Relaxed point defects in ErTa7O19 (P-6c2)

Each is one defect in a periodic cell, named by the atoms that it adds and removes. Nearby atoms may have rearranged, and its site needn't be the most stable one. Unless it was free, the lattice is the bulk crystal's, which may come from another functional.

One O vacancy (Er6O113Ta42, charge +1, atomic moments summing to 0.6 μB), loosely relaxed in HSE06:
161
Lattice="9.3065 5.3731 0 0 10.7463 0 0 0 19.872" pbc="T T T"
Ta 3.101 8.956 0.006
O 1.627 3.871 1.124
O 5.142 4.858 1.104
O 2.512 7.391 1.112
O 8.752 7.401 1.126
O 4.744 9.228 1.113
O 2.042 10.248 1.115
O 8.241 10.216 1.123
O 5.628 12.772 1.1
O 7.839 14.611 1.102
O 3.125 5.465 2.638
O 0.073 10.674 2.646
O 6.113 10.713 2.633
O 4.938 7.154 3.015
O 0.596 8.239 3.006
O 3.77 11.426 3.013
O 1.356 1.924 3.074
O 3.872 3.226 3.058
Ta 2 3.807 3.09
Ta 5.091 5.209 3.085
O 0.754 5.57 3.074
O 7.074 5.774 3.054
Ta 8.509 7.113 3.094
Ta 2.116 7.17 3.077
O 7.198 8.611 3.078
Ta 5.12 9.01 3.083
Ta 8.107 10.562 3.098
Ta 2.057 10.701 3.081
O 7.646 12.478 3.059
Ta 5.378 12.557 3.085
Ta 8.159 14.49 3.085
O 3.091 8.947 3.22
O 6.204 3.587 3.304
O 2.438 6.967 4.931
O 5.148 9.385 4.934
O 1.717 10.521 4.933
O 1.908 3.979 4.973
O 4.779 5.155 4.958
O 8.698 7.102 4.975
O 8.008 10.413 4.981
O 5.553 12.304 4.961
O 8.283 14.778 4.958
O 3.105 8.958 6.623
O 6.206 14.323 6.631
Ta 5.082 5.222 6.845
Ta 2.257 7.173 6.84
O 9.3 8.955 6.791
Ta 5.082 9.106 6.847
Ta 1.987 10.6 6.846
Ta 5.343 12.534 6.844
Ta 8.192 14.489 6.845
O 1.596 1.783 6.902
O 3.872 3.117 6.879
Ta 1.982 3.713 6.868
O 6.971 5.817 6.875
O 0.772 5.863 6.905
O 4.634 7.16 6.886
Ta 8.419 7.175 6.872
O 6.928 8.441 6.907
O 0.778 8.509 6.892
Ta 8.219 10.632 6.876
O 3.881 11.192 6.896
O 7.777 12.548 6.878
O 3.093 5.363 7.284
O 9.304 5.387 7.286
O 6.22 10.74 7.276
O 5.123 4.848 8.826
O 2.546 7.391 8.823
O 4.738 9.254 8.822
O 2.027 10.224 8.823
O 5.652 12.756 8.827
O 7.843 14.631 8.828
O 1.657 3.873 8.855
O 8.727 7.373 8.856
O 8.224 10.25 8.854
Ta 0.001 3.582 9.938
Ta 3.102 8.955 9.931
Ta 6.206 14.328 9.929
Er 3.103 5.371 9.972
Er 9.302 5.374 9.974
Er 6.206 10.751 9.978
O 0.571 2.03 11.045
O 4.572 3.873 11.038
O 7.272 4.849 11.037
O 1.061 4.853 11.045
O 3.667 7.397 11.038
O 1.47 9.246 11.037
O 7.675 9.241 11.046
O 4.172 10.222 11.037
O 6.768 12.771 11.039
O 0 0.002 12.532
O 3.102 5.373 12.533
O 6.206 10.747 12.534
Ta 0.866 1.791 13.029
O 2.331 3.124 12.984
Ta 4.218 3.718 13.023
Ta 1.115 5.225 13.028
Ta 7.32 5.224 13.025
O 5.442 5.846 12.977
O 1.539 7.166 12.979
Ta 3.966 7.163 13.024
O 7.741 7.164 12.979
O 5.431 8.5 12.983
Ta 1.117 9.094 13.024
Ta 7.32 9.09 13.028
Ta 4.22 10.595 13.025
O 2.339 11.215 12.98
O 8.546 11.22 12.982
O 4.638 12.536 12.975
Ta 7.071 12.538 13.026
O 8.535 13.873 12.98
O 0 3.585 13.235
O 6.204 3.584 13.228
O 3.102 8.957 13.226
O 0.629 1.565 14.907
O 4.143 4.042 14.901
O 1.432 5.142 14.907
O 7.639 5.14 14.901
O 3.732 6.942 14.904
O 1.042 9.411 14.904
O 7.244 9.414 14.907
O 4.53 10.514 14.904
O 6.831 12.31 14.901
O -0.001 3.584 16.592
O 6.205 3.585 16.58
O 3.101 8.958 16.59
Ta 0.866 1.791 16.781
O 2.329 3.128 16.823
Ta 4.218 3.719 16.774
Ta 1.117 5.224 16.779
Ta 7.32 5.226 16.774
O 5.441 5.844 16.823
O 1.538 7.165 16.832
Ta 3.967 7.164 16.776
O 7.741 7.164 16.826
O 5.43 8.499 16.827
Ta 1.115 9.091 16.777
Ta 7.319 9.092 16.78
Ta 4.218 10.599 16.777
O 2.341 11.219 16.831
O 8.544 11.216 16.825
O 4.639 12.538 16.826
Ta 7.071 12.536 16.775
O 8.535 13.871 16.822
O 3.103 5.376 17.28
O 0.001 10.746 17.278
O 6.202 10.748 17.279
O 0.561 2.018 18.772
O 4.567 3.875 18.764
O 1.074 4.852 18.775
O 7.275 4.855 18.765
O 3.668 7.397 18.775
O 1.466 9.246 18.774
O 7.668 9.249 18.772
O 4.169 10.225 18.776
O 6.772 12.766 18.765
Er 3.111 5.385 19.816
Er 0.005 10.734 19.816
Er 6.189 10.748 19.822
Ta 6.204 3.583 19.858
Ta 9.305 8.957 19.869

One O vacancy (Er6O113Ta42), loosely relaxed in HSE06:
161
Lattice="9.3065 5.3731 0 0 10.7463 0 0 0 19.872" pbc="T T T"
Er 3.105 5.362 0.018
Er 9.296 5.378 0.024
Ta 3.104 8.956 0.009
Ta 9.303 8.957 0.02
Er 6.213 10.754 0.018
O 1.65 3.853 1.081
O 5.162 4.889 1.107
O 2.541 7.382 1.112
O 8.713 7.392 1.079
O 4.746 9.248 1.108
O 2.028 10.229 1.109
O 8.247 10.254 1.08
O 5.592 12.773 1.105
O 7.852 14.578 1.107
O 3.165 5.345 2.634
O 6.193 10.809 2.63
O 9.259 16.077 2.625
O 3.669 2.945 3.029
O 6.949 6.056 3.027
O 4.639 7.248 3.043
O 0.858 8.495 3.043
O 7.991 12.456 3.033
Ta 5.157 12.594 3.048
O 1.331 1.844 3.081
Ta 1.84 3.787 3.093
Ta 5.229 5.364 3.051
O 0.832 5.614 3.078
Ta 2.332 7.113 3.107
Ta 8.567 7.252 3.098
O 7.137 8.663 3.079
Ta 5.063 9.217 3.11
Ta 1.895 10.516 3.112
Ta 8.198 10.454 3.099
O 3.825 11.106 3.05
Ta 8.219 14.297 3.054
O 6.196 3.579 3.223
O 3.1 8.941 3.323
O 4.82 5.145 4.92
O 5.544 12.342 4.92
O 8.251 14.755 4.922
O 1.922 3.966 4.988
O 2.454 6.913 4.977
O 8.667 7.098 4.992
O 5.195 9.408 4.98
O 8.017 10.433 4.993
O 1.661 10.538 4.981
O 3.103 8.96 6.624
O 6.207 14.321 6.643
Ta 5.053 5.197 6.799
O 9.299 8.953 6.781
Ta 5.378 12.52 6.795
Ta 8.187 14.522 6.8
O 1.638 1.781 6.939
O 3.901 3.137 6.854
Ta 1.993 3.688 6.87
O 6.969 5.786 6.854
O 0.758 5.895 6.94
O 4.62 7.147 6.881
Ta 2.25 7.18 6.869
Ta 8.387 7.176 6.875
O 0.771 8.521 6.884
Ta 5.078 9.095 6.872
Ta 1.997 10.606 6.874
Ta 8.236 10.653 6.875
O 3.897 11.19 6.885
O 7.751 12.562 6.854
O 6.904 8.406 6.952
O 3.083 5.354 7.291
O 9.301 5.399 7.29
O 6.232 10.735 7.277
O 5.128 4.852 8.816
O 2.549 7.393 8.833
O 4.733 9.26 8.831
O 2.024 10.22 8.832
O 5.647 12.757 8.814
O 7.845 14.625 8.816
O 1.656 3.871 8.854
O 8.727 7.373 8.856
O 8.226 10.251 8.852
Ta 0 3.582 9.942
Ta 6.205 14.327 9.884
Er 3.111 5.361 9.96
Er 9.29 5.372 9.964
Ta 3.102 8.956 9.959
Er 6.209 10.762 9.961
O 0.57 2.026 11.041
O 4.569 3.872 11.027
O 1.065 4.854 11.039
O 7.274 4.851 11.026
O 3.674 7.395 11.035
O 1.464 9.244 11.036
O 7.671 9.243 11.04
O 4.172 10.231 11.035
O 6.769 12.767 11.028
O 0 0.004 12.534
O 3.101 5.373 12.531
O 6.207 10.747 12.536
Ta 0.867 1.79 13.034
O 2.332 3.123 12.977
Ta 4.219 3.715 13.005
Ta 1.118 5.226 13.033
Ta 7.315 5.227 13.007
O 5.441 5.848 12.965
O 1.547 7.168 12.98
Ta 3.96 7.16 13.034
O 7.734 7.165 12.972
O 5.426 8.502 12.982
Ta 1.115 9.1 13.035
Ta 7.317 9.09 13.031
Ta 4.225 10.596 13.035
O 2.34 11.213 12.98
O 8.55 11.225 12.972
O 4.635 12.536 12.964
Ta 7.076 12.54 13.008
O 8.54 13.87 12.969
O 6.205 3.584 13.203
O 3.102 8.959 13.207
O 9.305 8.958 13.214
O 0.628 1.575 14.906
O 4.158 4.033 14.893
O 1.424 5.135 14.905
O 7.621 5.133 14.894
O 3.731 6.948 14.906
O 1.048 9.409 14.907
O 7.252 9.411 14.904
O 4.526 10.512 14.907
O 6.835 12.329 14.894
O 6.206 3.585 16.606
O 3.101 8.96 16.594
O 9.305 8.956 16.594
Ta 0.873 1.794 16.794
O 2.336 3.129 16.825
Ta 4.219 3.736 16.769
Ta 1.112 5.225 16.792
Ta 7.333 5.22 16.769
O 5.439 5.832 16.829
O 1.531 7.165 16.836
Ta 3.971 7.164 16.791
O 7.733 7.159 16.83
O 5.434 8.49 16.832
Ta 1.111 9.085 16.794
Ta 7.318 9.086 16.792
Ta 4.216 10.606 16.792
O 2.349 11.23 16.838
O 8.543 11.224 16.829
O 4.649 12.545 16.829
Ta 7.059 12.529 16.77
O 8.528 13.874 16.827
O 3.102 5.377 17.255
O 0.002 10.746 17.251
O 6.202 10.747 17.257
O 0.567 2.018 18.766
O 4.565 3.878 18.78
O 1.072 4.856 18.767
O 7.28 4.853 18.781
O 3.666 7.394 18.773
O 1.466 9.248 18.773
O 7.665 9.246 18.765
O 4.173 10.225 18.774
O 6.769 12.764 18.78
Ta 6.204 3.583 19.849

One O vacancy (Er6O113Ta42, charge -1, atomic moments summing to 0.7 μB), relaxed in HSE06:
161
Lattice="9.3065 5.3731 0 0 10.7463 0 0 0 19.872" pbc="T T T"
Ta 6.2 3.582 0.014
Ta 3.104 8.953 0.013
Ta 0 3.584 0.166
O 1.79 3.836 0.998
O 8.62 7.287 0.997
O 8.193 10.376 1.003
O 5.161 4.896 1.097
O 2.548 7.373 1.094
O 4.754 9.259 1.092
O 2.02 10.23 1.088
O 5.579 12.766 1.093
O 7.86 14.563 1.094
O 9.241 16.069 2.634
O 3.18 5.334 2.673
O 6.195 10.828 2.673
O 1.318 1.835 3.022
O 3.649 2.929 3.042
Ta 1.801 3.779 3.033
O 0.847 5.607 3.025
O 6.935 6.084 3.034
O 4.616 7.251 3.035
Ta 8.573 7.286 3.034
O 0.878 8.514 3.033
O 7.133 8.674 3.026
Ta 8.224 10.429 3.04
O 3.822 11.094 3.033
O 8.031 12.45 3.04
Ta 5.235 5.364 3.064
Ta 2.376 7.105 3.1
Ta 5.06 9.245 3.096
Ta 1.871 10.495 3.097
Ta 5.139 12.595 3.056
Ta 8.229 14.283 3.059
O 6.198 14.322 3.201
O 3.104 8.944 3.311
O 4.848 5.153 4.939
O 5.518 12.364 4.935
O 8.24 14.734 4.932
O 1.956 3.957 4.97
O 2.441 6.923 4.98
O 8.654 7.073 4.966
O 5.193 9.401 4.979
O 1.667 10.54 4.976
O 8.003 10.462 4.972
O 3.104 8.945 6.634
O 6.193 3.586 6.667
O 0.007 3.59 6.781
Ta 2.003 3.705 6.832
Ta 5.079 5.235 6.822
Ta 8.447 7.175 6.834
Ta 8.196 10.62 6.841
Ta 5.364 12.529 6.814
Ta 8.169 14.514 6.815
O 1.574 1.776 6.911
O 3.875 3.098 6.884
O 6.989 5.802 6.875
O 0.741 5.887 6.926
Ta 2.21 7.172 6.871
O 4.683 7.162 6.906
O 0.761 8.519 6.898
O 6.959 8.472 6.918
Ta 5.091 9.096 6.869
Ta 1.995 10.597 6.869
O 3.883 11.186 6.898
O 7.731 12.557 6.869
O 3.093 5.367 7.277
O 9.302 5.382 7.308
O 6.213 10.744 7.307
O 5.122 4.854 8.83
O 2.544 7.384 8.839
O 4.741 9.25 8.844
O 2.026 10.223 8.843
O 5.639 12.761 8.836
O 7.838 14.623 8.833
O 1.66 3.882 8.856
O 8.734 7.375 8.863
O 8.223 10.249 8.862
Ta 0.003 3.583 9.932
Ta 6.202 3.581 9.902
Er 3.088 5.349 9.968
Er 9.29 5.398 9.961
Ta 3.103 8.955 9.953
Er 6.231 10.749 9.961
O 4.563 3.873 11.041
O 7.272 4.857 11.037
O 3.665 7.393 11.045
O 1.468 9.246 11.044
O 4.172 10.222 11.044
O 6.772 12.769 11.04
O 0.568 2.027 11.057
O 1.071 4.85 11.058
O 7.678 9.247 11.058
O 9.304 5.374 12.545
O 6.206 10.751 12.548
O 3.105 5.372 12.552
O 2.329 3.118 12.997
Ta 4.209 3.704 13.015
Ta 7.318 5.228 13.017
O 5.455 5.864 12.968
O 1.536 7.169 12.982
Ta 3.972 7.162 13.031
O 7.754 7.168 12.994
O 5.429 8.508 12.986
Ta 1.119 9.099 13.032
Ta 4.221 10.59 13.033
O 2.334 11.201 12.986
O 8.542 11.215 12.994
O 4.63 12.533 12.969
Ta 7.075 12.54 13.017
O 8.535 13.872 12.975
Ta 0.851 1.786 13.059
Ta 1.125 5.224 13.058
Ta 7.326 9.106 13.056
O 0.003 3.588 13.239
O 6.2 3.586 13.219
O 3.103 8.953 13.231
O 0.637 1.567 14.924
O 4.151 4.043 14.895
O 1.428 5.145 14.921
O 7.631 5.135 14.898
O 3.735 6.934 14.9
O 1.035 9.412 14.903
O 7.245 9.408 14.921
O 4.535 10.517 14.902
O 6.825 12.318 14.896
O 0 3.583 16.571
O 6.204 3.585 16.577
O 3.101 8.956 16.553
Ta 0.867 1.803 16.838
O 2.339 3.134 16.831
Ta 4.219 3.733 16.769
Ta 1.101 5.219 16.832
Ta 7.334 5.214 16.773
O 5.445 5.835 16.818
O 1.525 7.164 16.829
Ta 3.981 7.169 16.78
O 7.747 7.152 16.839
O 5.437 8.491 16.824
Ta 1.115 9.079 16.784
Ta 7.332 9.083 16.833
Ta 4.207 10.602 16.781
O 2.346 11.225 16.833
O 8.529 11.218 16.831
O 4.648 12.544 16.816
Ta 7.054 12.532 16.771
O 8.524 13.874 16.815
O 3.107 5.381 17.283
O 0.004 10.738 17.283
O 6.195 10.747 17.286
O 3.681 7.413 18.749
O 0.597 2.038 18.775
O 4.578 3.871 18.76
O 7.265 4.842 18.766
O 1.042 4.872 18.772
O 1.478 9.222 18.753
O 7.671 9.217 18.77
O 4.15 10.222 18.751
O 6.764 12.778 18.762
Er 3.115 5.354 19.797
Er 9.282 5.37 19.828
Er 6.214 10.766 19.801

One O vacancy (Er6O113Ta42, charge -2), loosely relaxed in HSE06:
161
Lattice="9.3065 5.3731 0 0 10.7463 0 0 0 19.872" pbc="T T T"
Ta 6.199 3.581 0.026
Ta 3.105 8.952 0.014
Ta 0 3.584 0.226
O 1.84 3.811 0.962
O 8.568 7.258 0.958
O 8.19 10.436 0.964
O 5.175 4.909 1.092
O 2.549 7.371 1.085
O 4.755 9.26 1.082
O 2.023 10.229 1.078
O 5.56 12.771 1.087
O 7.863 14.538 1.089
O 9.239 16.065 2.616
O 3.188 5.33 2.672
O 6.197 10.834 2.671
O 1.324 1.822 2.984
Ta 1.752 3.773 2.993
O 0.857 5.617 2.99
O 4.612 7.257 3.028
Ta 8.597 7.336 2.99
O 0.888 8.517 3.027
O 7.12 8.676 2.989
Ta 8.258 10.385 2.997
O 3.82 11.085 3.023
O 3.633 2.912 3.057
Ta 5.255 5.377 3.067
O 6.935 6.102 3.051
Ta 2.394 7.095 3.093
Ta 5.063 9.262 3.09
Ta 1.858 10.486 3.09
O 8.053 12.443 3.058
Ta 5.121 12.601 3.059
Ta 8.234 14.262 3.061
O 6.199 14.321 3.195
O 3.106 8.943 3.297
O 4.863 5.166 4.946
O 5.5 12.37 4.943
O 8.243 14.719 4.938
O 1.994 3.959 4.97
O 2.441 6.93 4.978
O 8.639 7.036 4.964
O 5.186 9.398 4.977
O 1.673 10.536 4.973
O 7.979 10.495 4.971
O 3.104 8.943 6.638
O 6.191 3.588 6.674
O 0.008 3.591 6.782
Ta 2.004 3.712 6.8
Ta 5.081 5.237 6.825
Ta 8.457 7.171 6.798
Ta 8.186 10.616 6.805
Ta 5.364 12.531 6.818
Ta 8.165 14.515 6.816
O 1.569 1.774 6.893
O 3.879 3.096 6.899
O 6.988 5.796 6.889
O 0.74 5.889 6.906
Ta 2.206 7.17 6.866
O 4.685 7.164 6.913
O 0.762 8.522 6.902
O 6.962 8.477 6.897
Ta 5.094 9.097 6.865
Ta 1.992 10.595 6.865
O 3.882 11.183 6.904
O 7.724 12.564 6.88
O 3.093 5.37 7.283
O 9.304 5.382 7.315
O 6.21 10.744 7.314
O 5.121 4.854 8.838
O 2.537 7.385 8.84
O 4.743 9.246 8.847
O 2.029 10.228 8.844
O 5.639 12.761 8.846
O 7.837 14.623 8.841
O 1.659 3.885 8.86
O 8.735 7.376 8.867
O 8.221 10.248 8.866
Ta 0.001 3.584 9.916
Ta 6.202 3.582 9.903
Ta 3.103 8.955 9.949
Er 3.073 5.339 9.958
Er 9.287 5.417 9.95
Er 6.247 10.742 9.95
O 4.559 3.872 11.047
O 7.272 4.861 11.043
O 3.661 7.393 11.048
O 1.47 9.249 11.047
O 4.172 10.219 11.046
O 6.775 12.769 11.046
O 0.565 2.026 11.065
O 1.072 4.85 11.067
O 7.676 9.249 11.066
O 3.106 5.372 12.564
O 9.303 5.374 12.556
O 6.205 10.752 12.559
O 2.329 3.118 13.006
Ta 4.207 3.704 13.018
Ta 7.319 5.23 13.021
O 5.456 5.866 12.97
O 1.535 7.169 12.985
Ta 3.972 7.163 13.03
O 7.754 7.168 13.005
O 5.428 8.509 12.989
Ta 1.119 9.099 13.032
Ta 4.219 10.589 13.032
O 2.334 11.2 12.988
O 8.541 11.215 13.004
O 4.628 12.533 12.971
Ta 7.075 12.54 13.02
O 8.535 13.871 12.978
Ta 0.846 1.786 13.069
Ta 1.126 5.222 13.067
Ta 7.327 9.11 13.066
O 0.003 3.588 13.242
O 6.199 3.587 13.223
O 3.103 8.953 13.235
O 0.642 1.574 14.933
O 4.153 4.044 14.899
O 1.42 5.145 14.93
O 7.63 5.133 14.903
O 3.735 6.933 14.9
O 1.035 9.411 14.903
O 7.248 9.403 14.93
O 4.535 10.518 14.901
O 6.823 12.32 14.901
O 3.101 8.956 16.545
O 0 3.582 16.586
O 6.204 3.585 16.58
O 2.34 3.137 16.842
Ta 4.219 3.734 16.774
Ta 7.336 5.213 16.781
O 5.447 5.837 16.819
O 1.525 7.163 16.83
Ta 3.983 7.17 16.78
O 5.436 8.491 16.824
Ta 1.115 9.076 16.786
Ta 4.205 10.602 16.782
O 2.346 11.224 16.834
O 8.525 11.217 16.842
O 4.646 12.544 16.816
Ta 7.052 12.531 16.777
O 8.524 13.871 16.816
Ta 0.866 1.805 16.866
Ta 1.099 5.218 16.857
O 7.75 7.149 16.851
Ta 7.334 9.083 16.859
O 3.109 5.383 17.284
O 0.005 10.734 17.282
O 6.191 10.749 17.285
O 3.686 7.416 18.743
O 1.48 9.214 18.749
O 4.144 10.223 18.746
O 0.618 2.028 18.788
O 4.581 3.873 18.76
O 7.266 4.837 18.767
O 1.041 4.894 18.783
O 7.652 9.206 18.781
O 6.759 12.779 18.761
Er 3.121 5.351 19.801
Er 6.213 10.774 19.809
Er 9.276 5.362 19.85
